Relaxed crystal structures

Ag2IF (Cmce), relaxed in r2SCAN+rVV10:
{"group": "Cmce", "cell": {"a": 6.251, "b": 11.867, "c": 8.95}, "sites": [["Ag", "8e", 0.25, 0.1848, 0.25], ["Ag", "8f", 0, 0.1355, 0.6002], ["I", "8f", 0, 0.1472, 0.9321], ["F", "8f", 0, 0.0577, 0.3512]]}

BaAgSF (P4/nmm), relaxed in r2SCAN+rVV10:
{"group": "P4/nmm", "origin": 2, "cell": {"a": 4.221, "c": 9.283}, "sites": [["F", "2a", 0.75, 0.25, 0], ["Ag", "2b", 0.75, 0.25, 0.5], ["Ba", "2c", 0.25, 0.25, 0.1669], ["S", "2c", 0.25, 0.25, 0.6772]]}

SrAgSeF (P4/nmm), relaxed in r2SCAN+rVV10:
{"group": "P4/nmm", "origin": 2, "cell": {"a": 4.138, "c": 9.236}, "sites": [["F", "2a", 0.75, 0.25, 0], ["Ag", "2b", 0.75, 0.25, 0.5], ["Sr", "2c", 0.25, 0.25, 0.1485], ["Se", "2c", 0.25, 0.25, 0.6987]]}

Sr2Ag2SeSF2 (P4mm), relaxed in r2SCAN+rVV10:
{"group": "P4mm", "cell": {"a": 4.093, "c": 9.139}, "sites": [["F", "2c", 0.5, 0, 0], ["Ag", "2c", 0.5, 0, 0.4878], ["Sr", "1a", 0, 0, 0.1529], ["Sr", "1b", 0.5, 0.5, 0.849], ["S", "1b", 0.5, 0.5, 0.2984], ["Se", "1a", 0, 0, 0.6912]]}

LaAgOS (P4/nmm), relaxed in r2SCAN+rVV10:
{"group": "P4/nmm", "origin": 2, "cell": {"a": 4.053, "c": 9.011}, "sites": [["O", "2a", 0.75, 0.25, 0], ["Ag", "2b", 0.75, 0.25, 0.5], ["La", "2c", 0.25, 0.25, 0.1368], ["S", "2c", 0.25, 0.25, 0.6927]]}

Sr2Ag2SeSF2 (P4/nmm), relaxed in r2SCAN+rVV10:
{"group": "P4/nmm", "origin": 2, "cell": {"a": 4.093, "c": 18.277}, "sites": [["Ag", "2a", 0.75, 0.25, 0], ["Ag", "2b", 0.75, 0.25, 0.5], ["F", "4f", 0.75, 0.25, 0.244], ["S", "2c", 0.25, 0.25, 0.0948], ["Sr", "2c", 0.25, 0.25, 0.8319], ["Sr", "2c", 0.25, 0.25, 0.3201], ["Se", "2c", 0.25, 0.25, 0.6017]]}

Sr2Ag2SeSF2 (R3m), relaxed in r2SCAN+rVV10:
{"group": "R3m", "cell": {"a": 4.233, "c": 31.718}, "sites": [["Sr", "3a", 0, 0, 0.3813], ["Sr", "3a", 0, 0, 0.6111], ["F", "3a", 0, 0, 0.6882], ["F", "3a", 0, 0, 0.3039], ["S", "3a", 0, 0, 0.1008], ["Se", "3a", 0, 0, 0.8871], ["Ag", "3a", 0, 0, 0.7995], ["Ag", "3a", 0, 0, 0.1843]]}

Sr2Ag2SeSF2 (Pmma), relaxed in r2SCAN+rVV10:
{"group": "Pmma", "cell": {"a": 5.789, "b": 5.797, "c": 9.129}, "sites": [["F", "4g", 0, 0.2495, 0], ["Ag", "4h", 0, 0.2449, 0.5], ["Sr", "2e", 0.25, 0, 0.1518], ["Sr", "2f", 0.25, 0.5, 0.8477], ["S", "2e", 0.25, 0, 0.6952], ["Se", "2f", 0.25, 0.5, 0.3022]]}
